Relaxed crystal structures

Pb2ZnWO6 (R3), relaxed in r2SCAN:
{"group": "R3", "cell": {"a": 5.694, "c": 13.913}, "sites": [["Pb", "3a", 0, 0, 0.282], ["Pb", "3a", 0, 0, 0.776], ["Zn", "3a", 0, 0, 0.0216], ["W", "3a", 0, 0, 0.5128], ["O", "9b", 0.2285, 0.3607, 0.0877], ["O", "9b", 0.7908, 0.6556, 0.9155]]}

Pb2MgWO6 (C2), relaxed in r2SCAN:
{"group": "C2", "cell": {"a": 9.744, "b": 5.653, "c": 5.68, "beta": 125.44}, "sites": [["Pb", "4c", 0.2481, 0, 0.7428], ["Mg", "2a", 0, -0.0207, 0], ["W", "2b", 0, 0.4743, 0.5], ["O", "4c", 0.0272, 0.2243, 0.2931], ["O", "4c", 0.0244, 0.7062, 0.2831], ["O", "4c", 0.2605, 0.9594, 0.2133]]}

Pb2ZnWO6 (C2), relaxed in r2SCAN:
{"group": "C2", "cell": {"a": 9.585, "b": 6.156, "c": 6.076, "beta": 129.07}, "sites": [["Pb", "4c", 0.2411, 0, 0.7454], ["Zn", "2a", 0, 0.0159, 0], ["W", "2b", 0, 0.4348, 0.5], ["O", "4c", 0.009, 0.1596, 0.2954], ["O", "4c", 0.0113, 0.621, 0.2829], ["O", "4c", 0.2465, 0.8843, 0.2291]]}

Pb2ZnWO6 (Pmn21), relaxed in r2SCAN:
{"group": "Pmn2_1", "cell": {"a": 7.45, "b": 6.091, "c": 6.141}, "sites": [["Pb", "4b", 0.2456, 0.1936, 0], ["Zn", "2a", 0, 0.7287, 0.011], ["W", "2a", 0, 0.2799, 0.4385], ["O", "2a", 0, 0.0187, 0.1614], ["O", "2a", 0, 0.0309, 0.6232], ["O", "2a", 0, 0.4598, 0.1814], ["O", "2a", 0, 0.4885, 0.6381], ["O", "4b", 0.2474, 0.7653, 0.8934]]}

ZnThWO6 (Cm), relaxed in r2SCAN:
{"group": "Cm", "cell": {"a": 10.356, "b": 3.839, "c": 7.134, "beta": 119.96}, "sites": [["Th", "2a", 0, 0, 0], ["W", "2a", 0.8474, 0, 0.4158], ["Zn", "2a", 0.1923, 0, 0.6365], ["O", "2a", 0.9904, 0, 0.3274], ["O", "2a", 0.0304, 0, 0.703], ["O", "2a", 0.6758, 0, 0.1405], ["O", "2a", 0.3724, 0, 0.9246], ["O", "2a", 0.3304, 0, 0.4087], ["O", "2a", 0.7558, 0, 0.5929]]}

ZnThWO6 (P-1), relaxed in r2SCAN:
{"group": "P-1", "cell": {"a": 5.451, "b": 7.67, "c": 8.101, "alpha": 62.36, "beta": 103.88, "gamma": 69.13}, "sites": [["Th", "1a", 0, 0, 0], ["Th", "1c", 0, 0.5, 0], ["W", "2i", 0.6585, 0.8793, 0.3996], ["Zn", "2i", 0.6319, 0.4082, 0.3739], ["O", "2i", 0.9262, 0.8573, 0.3008], ["O", "2i", 0.9868, 0.3438, 0.324], ["O", "2i", 0.3242, 0.1137, 0.1127], ["O", "2i", 0.2752, 0.6366, 0.0909], ["O", "2i", 0.5609, 0.1408, 0.4093], ["O", "2i", 0.5455, 0.6785, 0.4029]]}
